Relaxed structures: amorphous Al72Si28 oxynitride with 19% N

A learned potential made each cell by melting and quenching, and DFT then relaxed it at 0 K.

A cell of the glass, with its volume free (Al29N11O49Si11), relaxed in r2SCAN+rVV10:
100
Lattice="10.5177 0 0 0 10.5177 0 0 0 10.5177" pbc="T T T"
O 0.793 6.23 0.069
O 1.707 3.769 0.192
Si 6.408 8.838 0.259
O 0.11 9.27 0.442
Al 6.404 5.597 0.509
Si 0.23 3 0.604
Si 3.486 9.674 0.685
Al 9.487 5.852 0.79
Al 3.436 4.214 0.875
O 2.64 8.155 0.855
N 7.66 9.718 0.938
O 5.336 4.24 0.983
Si 7.337 0.88 1.173
O 10.071 4.242 1.326
O 7.836 5.208 1.35
O 6.208 7.438 1.254
N 0.792 1.531 1.456
Al 9.223 8.925 1.474
O 3.562 2.609 1.622
O 8.658 1.536 1.778
O 9.488 7.253 2.047
O 6.046 1.252 2.051
Al 5.269 2.759 2.061
O 3.351 5.449 2.145
O 3.256 10.358 2.116
Al 2.501 1.396 2.318
Al 2.778 7.169 2.412
Al 9.95 1.188 2.821
Si 5.959 7.675 2.988
Al 7.695 4.976 3.056
O 9.49 9.849 3.109
O 6.272 6.021 3.348
N 4.318 7.673 3.311
Al 4.503 5.346 3.477
O 5.089 3.589 3.637
Al 10.223 6.743 3.605
N 1.444 6.92 3.574
O 7.757 3.379 3.707
O 9.332 5.197 3.797
N 6.864 8.862 3.777
O 2.408 1.549 4.047
N 10.243 2.274 4.234
Si 8.447 9.16 4.253
Si 9.193 3.547 4.437
O 9.269 7.812 4.794
O 6.279 1.541 5.031
O 3.656 5.56 4.993
Al 4.222 8.253 5.086
O 4.482 10.032 5.104
Si 5.581 2.982 5.19
Al 1.994 6.378 5.21
Al 3.489 0.961 5.343
Al 6.259 10.337 5.328
Al 1.179 2.132 5.379
O 8.2 10.167 5.505
O 1.775 3.822 5.766
O 4.155 2.548 5.926
N 6.266 4.344 5.898
O 9.172 4.033 6.027
O 5.432 7.356 5.997
O 2.702 7.861 5.992
Al 5.045 5.676 6.142
O 0.348 6.156 6.065
O 2.071 0.862 6.376
Al 9.439 7.146 6.484
Al 0.364 4.378 6.764
O 0.231 2.48 7.04
Al 7.688 4.409 6.986
O 6.286 9.947 7.159
Al 2.931 3.687 7.288
O 8.226 6.08 7.284
Al 8.067 9.995 7.326
O 4.141 5.027 7.515
O 8.841 8.415 7.57
Al 2.774 8.362 7.677
O 3.614 9.939 7.83
N 8.647 0.985 8.115
N 1.428 4.77 8.143
Al 2.556 0.797 8.178
Si 10.212 1.614 8.259
O 3.074 2.402 8.451
O 7.647 3.564 8.491
O 4.212 7.668 8.453
Al 5.176 9.252 8.473
O 1.387 8.124 8.616
O 0.801 0.517 8.713
Al 7.847 7.153 8.677
Al 4.499 6.026 8.875
Si 8.139 2.223 9.208
O 6.762 8.469 9.198
O 6.185 5.964 9.357
N 9.853 2.467 9.743
Si 1.66 5.118 9.684
O 3.295 5.43 10.034
O 8.805 6.833 10.049
O 2.531 0.002 10.186
O 7.069 1.691 10.281
Al 1.159 7.953 10.282
N 4.959 9.573 10.429
Al 0.837 0.319 10.51

A cell of the glass, with its volume free (Al27N11O46Si11), relaxed in r2SCAN+rVV10:
95
Lattice="10.5965 0 0 0 10.5965 0 0 0 10.5965" pbc="T T T"
O 8.615 1.222 0.075
Si 8.818 2.853 0.168
O 8.498 9.344 0.183
Al 8.674 7.561 0.644
Al 9.785 10.553 0.586
O 7.459 3.468 0.941
O 10.139 3.064 1.1
O 7.131 6.74 1.113
O 2.121 9.098 1.111
O 6.369 0.582 1.239
Al 5.944 2.231 1.152
O 4.083 4.849 1.262
O 2.211 1.409 1.357
Al 1.38 3.035 1.399
Si 2.998 7.654 1.608
Al 7.478 5.117 1.902
O 9.501 7.82 2.145
Al 1.652 10.509 2.119
O 10.466 0.275 2.193
N 4.489 8.303 2.278
Al 5.988 7.235 2.45
O 5.272 2.846 2.611
Si 4.764 4.353 2.649
O 8.929 5.128 2.749
Al 9.98 3.813 2.882
N 2.187 6.907 2.886
N 1.18 3.868 2.977
N 6.026 5.416 3.037
Si 8.731 8.194 3.474
O 8.507 9.836 3.48
O 8.977 2.512 3.628
Al 2.14 5.222 3.645
O 7.071 8.052 3.556
Si 4.026 9.3 3.582
N 2.49 10.023 3.633
Al 9.39 0.741 3.667
O 3.857 4.645 3.975
O 5.209 10.201 4.293
Al 2.139 7.687 4.618
Al 6.98 9.836 4.567
Al 5.567 5.124 4.899
O 9.401 7.796 4.863
O 10.551 0.585 4.985
O 7.686 0.834 4.966
O 3.863 8.26 4.977
Al 7.837 2.547 5.094
Al 1.648 10.561 5.219
O 2.037 5.969 5.334
O 6.271 3.416 5.395
O 6.513 6.188 5.791
O 2.584 1.237 5.934
N 1.318 8.82 5.902
Al 4.805 9.408 6.006
Al 10.068 8.597 6.221
N 6.533 9.02 6.217
Al 9.667 1.01 6.533
O 4.519 4.707 6.497
N 8.822 2.614 6.631
Al 2.784 5.165 6.719
Si 5.547 3.49 6.923
O 9.059 9.941 6.931
Al 6.457 7.3 7.045
Si 2.841 2.13 7.228
O 2.223 3.606 7.163
O 4.617 2.194 7.369
O 4.165 10.001 7.434
O 8.812 5.265 7.549
Al 1.576 8.001 7.547
O 0.427 0.766 7.558
O 10.475 7.546 7.62
Al 7.506 9.528 7.65
Si 8.402 3.745 7.795
O 2.668 6.604 7.882
O 6.721 3.698 7.986
O 7.804 7.818 8.143
O 5.15 7.229 8.245
Al 9.17 6.687 8.447
Al 4.729 0.52 8.606
N 2.654 1.33 8.734
Si 1.302 0.294 8.76
O 1.875 9.278 8.76
O 6.594 10.585 8.849
Si 3.937 6.603 9.073
O 4.133 4.996 9.241
O 8.984 3.372 9.287
O 9.461 6.585 10.116
Al 3.008 9.11 10.149
O 0.53 0.23 10.167
O 4.065 10.49 10.211
N 4.759 2.559 10.397
Al 3.232 1.542 10.499
Si 3.867 3.994 10.47
N 3.4 7.36 10.48
Al 7.234 10.591 10.513
O 2.311 3.491 10.571

A cell of the glass, with its volume free (Al30N12O49Si11), relaxed in r2SCAN+rVV10:
102
Lattice="10.2493 0 0 0 10.2493 0 0 0 10.2493" pbc="T T T"
O 6.905 1.623 0.008
Al 3.947 9.61 0.171
N 0.281 4.313 0.372
Si 0.721 7.498 0.376
Si 0.776 0.508 0.547
O 4.818 3.192 0.527
N 0.31 9.132 0.537
Si 3.581 4.212 0.755
N 9.366 1.11 0.869
Al 8.904 4.948 1.024
O 5.102 0.194 1.287
Al 5.608 1.885 1.428
O 3.9 5.726 1.375
O 7.524 6.14 1.393
O 3.073 8.739 1.384
Al 5.939 8.885 1.509
O 2.548 3.447 1.725
O 0.209 6.705 1.74
O 1.938 0.575 1.811
Al 0.794 3.936 2.148
O 7.688 8.808 2.066
Al 9.362 9.632 2.086
Al 8.629 2.119 2.338
O 6.875 2.177 2.608
N 9.078 3.911 2.618
O 5.53 7.545 2.726
Si 2.152 9.115 2.67
Al 2.693 1.959 2.758
Al 7.292 7.19 2.751
Al 4.033 6.496 3.03
O 4.453 2.072 3.056
O 0.552 8.942 3.059
O 8.985 0.687 3.334
O 1.057 2.436 3.31
O 2.552 7.454 3.29
Al 0.931 6.746 3.358
O 1.132 5 3.54
O 2.961 9.889 3.91
Al 5.962 2.423 4.145
Al 8.447 4.762 4.141
O 8.168 6.584 4.108
O 4.078 5.159 4.178
Al 0.684 3.418 4.727
O 6.961 3.973 4.7
O 0.299 7.218 4.916
Al 8.666 0.73 5.051
O 7.663 9.267 5.129
O 6.878 1.323 5.325
O 4.315 7.797 5.278
Al 8.969 8.067 5.261
Si 3.533 9.266 5.289
Si 3.635 4.199 5.406
O 4.843 2.988 5.529
O 2.24 3.46 5.487
O 9.749 4.628 5.485
O 9.575 2.241 5.611
O 9.918 9.744 5.712
O 4.546 0.15 5.84
Al 6.339 9.968 6.126
Al 6.272 4.161 6.348
Al 0.134 6.109 6.261
O 2.27 8.872 6.284
O 6.168 6.042 6.47
Si 4.965 7.206 6.677
Si 0.898 9.728 6.726
O 3.979 4.953 6.813
N 8.933 7.132 6.844
Al 9.28 3.288 7.047
O 6.026 8.402 7.012
O 1.502 0.914 7.088
Al 5.052 1.72 7.159
O 7.937 4.597 7.206
O 1.423 6.146 7.395
Si 7.637 6.234 7.39
O 6.069 0.411 7.801
N 5.852 3.242 7.875
O 3.889 7.329 7.888
O 3.529 2.256 7.974
O 0.366 3.955 8.024
Al 2.115 7.654 7.994
O 0.588 8.745 7.985
Si 2.388 1.198 8.449
Al 4.28 4.096 8.389
N 8.757 2.193 8.583
Al 9.084 8.028 8.613
Al 6.47 8.852 8.732
N 7.342 7.007 8.825
O 3.161 10.096 8.958
Al 7.136 3.003 9.103
Al 1.151 5.295 9.104
N 8.148 9.541 9.117
O 5.096 5.487 9.407
Al 0.041 2.91 9.461
O 2.861 4.383 9.505
O 9.935 6.75 9.54
N 1.318 1.605 9.65
Si 8.315 0.864 9.655
N 2.144 7.006 9.776
Al 4.012 6.853 9.898
O 7.642 4.362 10.071
Al 6.706 5.873 10.053
N 5.252 8.304 10.116

A cell of the glass, with its volume free (Al29N11O49Si11), relaxed in r2SCAN+rVV10:
100
Lattice="10.4812 0 0 0 10.4812 0 0 0 10.4812" pbc="T T T"
Si 1.667 7.119 -0.001
O 7.665 2.517 0.119
Al 5.808 2.959 0.297
O 3.498 0.463 0.376
N 8.007 5.383 0.504
O 5.42 6.517 0.492
O 0.036 9.493 0.5
O 10.193 3.681 0.574
Al 9.439 6.595 0.628
Si 7.733 0.936 0.706
O 6.056 1.069 0.871
O 4.985 8.816 0.927
Al 1.86 0.875 0.973
O 2.235 2.76 1.051
O 8.555 8.041 1.104
Al 4.018 5.453 1.333
O 1.51 7.434 1.547
Al 4.783 10.478 1.484
N 5.19 3.982 1.681
Si 9.349 9.331 1.691
N 8.541 0.276 1.948
Al 5.522 7.642 2.199
Al 10.16 4.016 2.335
N 9.823 5.839 2.376
O 2.655 4.873 2.491
Al 8.019 5.428 2.509
O 4.034 6.79 2.547
O 1.616 0.588 2.621
Si 2.318 3.26 2.628
O 8.501 3.512 2.744
O 6.725 6.552 2.866
Al 0.534 7.082 2.898
O 10.251 8.731 3.017
O 4.604 0.195 3.17
O 0.868 3.233 3.299
Si 5.012 3.512 3.298
O 3.594 2.713 3.46
Al 3.239 6.011 3.903
O 5.441 8.401 3.859
O 6.297 2.749 3.967
Si 7.793 3.357 4.236
O 4.788 4.916 4.249
Al 1.74 0.159 4.271
O 1.52 6.586 4.269
Si 4.35 9.56 4.29
O 7.639 4.983 4.41
O 7.99 8.997 4.4
O 2.791 9.173 4.411
Al 6.227 5.998 4.517
Al 9.65 9.104 4.631
O 0.107 0.024 5.204
O 2.723 1.107 5.344
O 8.681 2.857 5.449
Al 6.699 8.696 5.452
O 3.334 6.601 5.659
O 10.468 7.88 5.71
O 5.15 9.716 5.791
Si 1.59 7.042 5.916
N 6.205 6.918 6.09
Al 10.224 0.726 6.829
O 1.234 5.611 6.844
Si 2.545 1.539 6.86
Al 4.563 6.707 6.968
O 0.98 1.887 7.12
Al 8.16 2.955 7.14
O 1.985 8.091 7.09
N 7.913 8.903 7.138
O 3.352 2.963 7.168
O 6.487 3.327 7.16
Al 9.702 8.292 7.327
O 8.603 1.227 7.412
Al 7.497 7.096 7.42
Al 4.696 9.72 7.498
Al 2.492 4.484 7.564
O 9.201 6.578 7.581
O 4.126 5.201 7.81
N 3.122 0.244 7.92
Al 5.107 3.672 8.115
O 4.496 8.035 8.198
N 0.063 9.763 8.172
Al 7.518 10.419 8.154
Al 10.434 5.412 8.288
Al 1.916 9.33 8.277
O 9.114 3.987 8.412
N 5.793 0.127 8.592
O 1.366 4.169 8.862
O 6.773 6.795 8.915
Al 4.295 0.896 9.298
O 4.58 2.594 9.483
O 6.096 4.365 9.569
Si 10.192 0.005 9.725
O 8.458 0.193 9.764
N 0.254 6.531 9.784
O 2.437 8.465 9.778
N 0.749 1.262 10.025
Al 4.236 7.775 10.021
Al 1.068 3.023 10.144
Si 6.625 5.793 10.121
Al 8.685 3.868 10.154
O 3.116 6.243 10.4

A cell of the glass, with its volume free (Al27N11O46Si11), relaxed in r2SCAN+rVV10:
95
Lattice="10.3238 0 0 0 10.3238 0 0 0 10.3238" pbc="T T T"
O 6.534 1.417 0.099
Al 9.926 3.886 0.269
N 4.119 9.832 0.342
Al 0.222 6.565 0.386
O 6.744 8.767 0.372
O 1.322 0.223 0.6
O 4.858 6.289 0.646
Al 0.149 9.333 0.627
Al 4.826 1.315 0.671
O 1.968 5.85 0.854
O 6.295 4.037 1.049
Si 6.296 5.654 1.042
O 8.947 10.13 1.121
O 9.564 5.334 1.33
O 9.952 2.81 1.693
O 0.21 7.906 1.68
Al 6.347 8.245 1.961
Si 3.748 9.932 2.17
N 4.047 1.261 2.3
N 6.725 6.554 2.438
O 2.631 3.919 2.463
Si 2.358 5.488 2.462
O 4.912 8.877 2.806
Al 8.756 10.107 2.93
Al 9.687 5.186 3.043
Al 2.821 2.34 3.115
O 3.444 6.475 3.091
O 7.323 9.149 3.145
O 0.961 5.914 3.177
N 2.518 9.423 3.241
Si 9.818 2.442 3.255
Al 0.348 7.658 3.427
O 1.094 1.517 3.487
N 8.601 1.377 3.673
O 9.061 6.797 3.728
O 10.253 9.44 3.784
Si 7.403 6.601 3.997
Al 3.269 7.907 4.067
Si 1.348 10.296 4.135
N 9.725 3.83 4.188
Al 5.964 9.15 4.481
O 7.273 5.141 4.627
O 5.896 0.553 4.718
O 3.198 2.399 4.819
O 1.596 7.578 4.825
Al 7.414 1.437 5.034
O 4.534 8.16 5.286
N 7.055 7.694 5.369
Al 4.806 1.912 5.61
O 6.386 2.805 5.56
O 1.724 0.066 5.729
O 2.123 5.035 5.675
Al 9.632 4.384 5.9
Si 1.379 6.41 5.986
Al 6.772 4.417 6.101
O 10.034 6.187 6.061
Al 2.357 3.344 6.184
Al 8.697 7.473 6.418
O 8.041 0.781 6.504
O 4.273 0.61 6.637
Al 5.524 7.381 6.58
O 0.441 3.35 6.687
O 4.168 3.407 6.701
O 9.563 8.93 6.781
O 5.51 5.557 6.866
Si 2.733 0.506 7.008
O 8.262 4.485 7.045
O 1.861 7.084 7.318
Si 8.869 10.201 7.51
N 2.195 1.983 7.666
Si 4.724 4.4 7.854
O 7.999 6.938 7.928
Al 0.414 2.276 8.07
O 9.892 0.808 8.349
N 5.355 8.139 8.279
N 2.709 9.711 8.352
O 6.004 3.68 8.535
Al 1.606 8.207 8.533
Al 8.435 5.319 8.731
O 7.899 9.586 8.731
N 3.44 4.745 8.853
Al 2.6 3.168 9.114
Al 6.982 7.819 9.13
Si 4.089 8.803 9.171
O 10.094 5.52 9.332
O 0.894 3.11 9.597
O 8.471 3.601 9.591
O 2.977 7.642 9.609
O 0.25 8.155 9.614
Al 2.615 0.49 9.888
O 3.576 2.013 9.984
Al 6.847 3.163 9.97
O 7.232 6.143 10.03
Al 3.4 6.02 10.107
Al 7.586 10.282 10.318

A cell of the glass, with its volume free (Al29N11O49Si11), relaxed in r2SCAN+rVV10:
100
Lattice="10.6167 0 0 0 10.6167 0 0 0 10.6167" pbc="T T T"
O 0.661 7.13 0.005
O 4.765 2.961 0.116
O 3.521 6.833 0.396
Al 2.93 5.059 0.825
O 0.442 1.84 0.884
Si 2.185 1.88 0.893
O 4.404 9.276 0.996
Al 7.202 0.924 1.103
O 9.01 3.138 1.54
Al 1.698 9.629 1.45
N 2.645 3.278 1.619
Si 4.038 7.858 1.648
N 2.573 0.553 1.88
Al 4.567 3.108 1.861
Al 0.759 7.147 1.885
O 0.073 9.05 1.932
O 4.463 4.869 2.001
O 1.724 5.652 2.044
O 7.413 10.039 1.988
Si 10.131 2.188 2.231
N 6.557 2.275 2.228
O 7.157 4.991 2.184
O 2.429 8.17 2.195
Si 7.713 3.537 2.431
N 5.338 7.438 2.616
Al 9.165 9.738 2.595
O 9.602 0.835 2.879
Al 5.724 5.703 2.872
Al 1.743 4.179 2.962
O 10.16 6.484 2.964
Al 6.523 8.782 3.171
Si 3.478 0.594 3.344
O 0.266 3.179 3.284
O 4.276 2.1 3.414
Al 5.931 1.356 3.726
N 8.394 8.518 3.692
N 4.983 10.345 3.708
O 8.326 3.537 4.007
Si 9.148 7.064 4.026
O 2.435 0.312 4.524
O 2.555 4.377 4.48
O 5.649 4.725 4.584
O 7.868 6.17 4.579
O 7.08 1.412 5.038
Al 9.855 3.333 5.028
O 6.255 8.388 4.993
Al 7.358 4.606 5.154
Al 5.033 9.491 5.331
Al 4.05 4.746 5.414
O 0.534 2.2 5.622
O 0.237 4.72 5.579
N 9.689 7.314 5.716
Al 7.81 8.124 5.774
Al 1.405 0.662 5.866
Al 1.684 3.692 5.961
O 1.706 7.721 5.965
O 3.907 6.31 6.164
O 0.203 9.96 6.175
O 8.259 9.82 6.254
Si 7.333 0.554 6.375
Si 0.283 8.301 6.38
O 3.517 3.436 6.464
N 8.491 4.144 6.541
O 3.869 9.004 6.517
Al 9.71 5.599 6.611
O 5.751 0.006 6.662
Si 3.119 7.547 6.79
N 2.471 0.795 7.332
O 7.441 7.437 7.366
Al 4.173 0.143 7.527
N 8.244 1.254 7.65
O 1.507 3.498 7.737
Al 9.601 10.168 7.673
Al 2.977 2.505 7.93
O 10.477 8.413 7.994
Al 8.329 3.115 8.074
O 10.423 5.744 8.247
O 4.638 1.91 8.308
O 2.696 7.426 8.323
O 0.13 0.389 8.848
O 8.286 9.514 8.831
Si 7.48 8.016 8.871
Al 0.683 4.362 8.976
O 3.826 10.041 9.049
Al 2.022 0.06 9.053
O 6.911 3.09 9.121
Al 7.68 0.472 9.235
O 9.855 3.209 9.162
Al 10.122 7.16 9.293
O 6.073 8.395 9.509
Si 5.603 2.254 9.587
O 8.483 7.146 9.784
Al 10.163 1.648 9.927
O 2.29 1.672 9.885
O 1.973 4.81 9.997
Al 2.281 7.63 9.958
Al 5.125 9.694 10.132
N 6.131 0.675 10.174
O 1.807 9.373 10.306
O 8.663 1.01 10.614
